Relaxed structures: Pmmn TaNi3(100) on P42/mnm MnF2(100)

3 cells of TaNi3(100) on 4 of MnF2(100), with [010] along [010]; the film is strained by −2.4% and −4.1% in the plane and +2.3% along its normal. The learned potential PET-MAD placed the film on the substrate, for up to three pairs of terminations. DFT then relaxed up to 6 Å on each side of the interface, with the rest of the substrate held and the rest of the film rigid, and the same atoms of each slab alone.

The strained slab of Pmmn TaNi3(100) alone (54 Ni and 18 Ta atoms), relaxed in r2SCAN+rVV10:
72
Lattice="0 4.8354 0 -13.1587 0 0 0 0 24" pbc="T T F"
Ni -9.383 1.21 6.63
Ni -4.997 1.21 6.63
Ni -0.61 1.21 6.63
Ni -11.553 0.051 6.668
Ni -7.167 0.051 6.668
Ni -2.781 0.051 6.668
Ni -11.553 2.369 6.668
Ni -7.167 2.369 6.668
Ni -2.781 2.369 6.668
Ta -9.323 3.628 6.683
Ta -4.937 3.628 6.683
Ta -0.551 3.628 6.683
Ta -12.372 1.21 8.774
Ta -7.986 1.21 8.774
Ta -3.6 1.21 8.774
Ni -10.135 2.431 8.769
Ni -5.749 2.431 8.769
Ni -1.363 2.431 8.769
Ni -12.26 3.627 8.76
Ni -7.874 3.627 8.76
Ni -3.488 3.627 8.76
Ni -10.135 4.824 8.769
Ni -5.749 4.824 8.769
Ni -1.363 4.824 8.769
Ni -11.523 0.007 10.914
Ni -7.136 0.007 10.914
Ni -2.75 0.007 10.914
Ni -9.428 1.209 10.916
Ni -5.041 1.209 10.916
Ni -0.655 1.209 10.916
Ni -11.522 2.412 10.914
Ni -7.136 2.412 10.914
Ni -2.75 2.412 10.914
Ta -9.301 3.627 10.916
Ta -4.915 3.627 10.916
Ta -0.528 3.627 10.916
Ta -12.373 1.209 13.064
Ta -7.986 1.209 13.064
Ta -3.6 1.209 13.064
Ni -10.148 2.424 13.072
Ni -5.761 2.424 13.072
Ni -1.375 2.424 13.072
Ni -12.252 3.628 13.066
Ni -7.866 3.628 13.066
Ni -3.48 3.628 13.066
Ni -10.147 4.828 13.071
Ni -5.761 4.828 13.071
Ni -1.375 4.828 13.071
Ni -11.54 0.015 15.207
Ni -7.154 0.015 15.207
Ni -2.768 0.015 15.207
Ni -9.406 1.209 15.217
Ni -5.02 1.209 15.217
Ni -0.634 1.209 15.217
Ni -11.541 2.403 15.206
Ni -7.155 2.403 15.206
Ni -2.768 2.403 15.206
Ta -9.312 3.627 15.207
Ta -4.926 3.627 15.207
Ta -0.539 3.627 15.207
Ta -12.362 1.209 17.293
Ta -7.976 1.209 17.293
Ta -3.59 1.209 17.293
Ni -10.133 2.458 17.31
Ni -5.747 2.458 17.31
Ni -1.36 2.458 17.31
Ni -12.293 3.626 17.319
Ni -7.907 3.626 17.319
Ni -3.521 3.626 17.319
Ni -10.134 4.796 17.31
Ni -5.747 4.796 17.31
Ni -1.361 4.796 17.31
